Relaxed structures: LaOI on In2Se3-oct

In the stack, the two sheets are strained by up to about 3% to share a cell.

The stack (I20In24La20O20Se36), relaxed in r2SCAN+rVV10:
120
Lattice="11.9035 0 0 -3.4883 14.3132 0 0 0 30.5493" pbc="T T F"
Se 2.115 3.562 7.007
Se 6.086 3.562 7.007
Se 10.052 3.561 7.007
Se 0.252 7.139 7.006
Se 4.22 7.141 7.006
Se 8.189 7.139 7.007
Se -1.611 10.717 7.007
Se 2.357 10.719 7.005
Se 6.324 10.719 7.007
Se -3.476 14.296 7.007
Se 0.493 14.296 7.006
Se 4.461 14.298 7.006
In 2.006 1.214 8.236
In 5.972 1.213 8.236
In 9.941 1.214 8.237
In 0.141 4.793 8.237
In 4.11 4.793 8.235
In 8.076 4.792 8.237
In -1.722 8.369 8.238
In 2.244 8.372 8.236
In 6.214 8.372 8.235
In 0.382 11.948 8.237
In 8.318 11.949 8.236
In 4.348 11.95 8.235
Se 2.029 1.187 10.75
Se 5.996 1.189 10.749
Se 4.134 4.766 10.746
Se 2.267 8.346 10.747
Se 6.24 8.345 10.749
Se 4.373 11.926 10.747
Se 9.965 1.19 10.751
Se 0.163 4.767 10.751
Se 8.101 4.766 10.752
Se -1.701 8.344 10.754
Se 0.402 11.923 10.751
Se 8.342 11.922 10.752
In 0.088 2.371 12.431
In 4.063 2.368 12.427
In 8.026 2.378 12.434
In 2.192 5.949 12.422
In 6.167 5.947 12.428
In 10.13 5.953 12.439
In 0.33 9.53 12.435
In 4.299 9.532 12.417
In 8.267 9.528 12.436
In -1.532 13.105 12.436
In 2.434 13.111 12.429
In 6.403 13.11 12.428
Se 3.957 0.005 13.742
Se 7.926 0.026 13.732
Se 11.893 0.009 13.742
Se 2.098 3.58 13.725
Se 6.055 3.591 13.741
Se 10.03 3.597 13.747
Se 0.239 7.168 13.742
Se 4.193 7.167 13.71
Se 2.343 10.754 13.727
Se 6.292 10.753 13.729
Se 8.16 7.171 13.751
Se -1.634 10.742 13.752
I 4.725 1.608 17.361
I 10.672 1.599 17.361
I 1.637 4.478 17.385
I 7.602 4.466 17.362
I -1.441 7.327 17.368
I 4.525 7.331 17.405
I 1.426 10.181 17.384
I 7.405 10.183 17.379
I 4.311 13.035 17.374
I -1.637 13.054 17.358
La 1.746 1.6 19.264
La 7.699 1.602 19.263
La 4.621 4.462 19.266
La 10.571 4.465 19.263
La 1.54 7.327 19.266
La 7.495 7.326 19.264
La -1.537 10.188 19.262
La 4.415 10.19 19.267
La 1.336 13.051 19.264
La 7.29 13.051 19.263
O 0.31 0.17 20.473
O 3.286 0.171 20.451
O 6.261 0.171 20.473
O 9.238 0.171 20.451
O 0.206 3.032 20.452
O 3.183 3.032 20.474
O 6.159 3.032 20.451
O 9.134 3.032 20.473
O 0.103 5.896 20.476
O 3.081 5.894 20.454
O 6.058 5.894 20.476
O 9.033 5.894 20.452
O 0.001 8.758 20.453
O 2.977 8.759 20.475
O 5.955 8.759 20.454
O 8.931 8.758 20.474
O -0.1 11.622 20.475
O 2.875 11.622 20.453
O 5.853 11.622 20.475
O 8.828 11.623 20.452
La 4.723 1.602 21.656
La 10.674 1.602 21.655
La 1.643 4.464 21.655
La 7.596 4.464 21.656
La -1.434 7.326 21.656
La 4.518 7.326 21.653
La 1.438 10.189 21.655
La 7.391 10.189 21.655
La -1.639 13.051 21.656
La 4.313 13.052 21.655
I 1.747 1.601 23.56
I 7.698 1.601 23.561
I 4.62 4.464 23.561
I 10.572 4.464 23.561
I 1.542 7.327 23.56
I 7.493 7.327 23.561
I -1.536 10.189 23.561
I 4.415 10.189 23.56
I 1.337 13.052 23.561
I 7.288 13.052 23.561
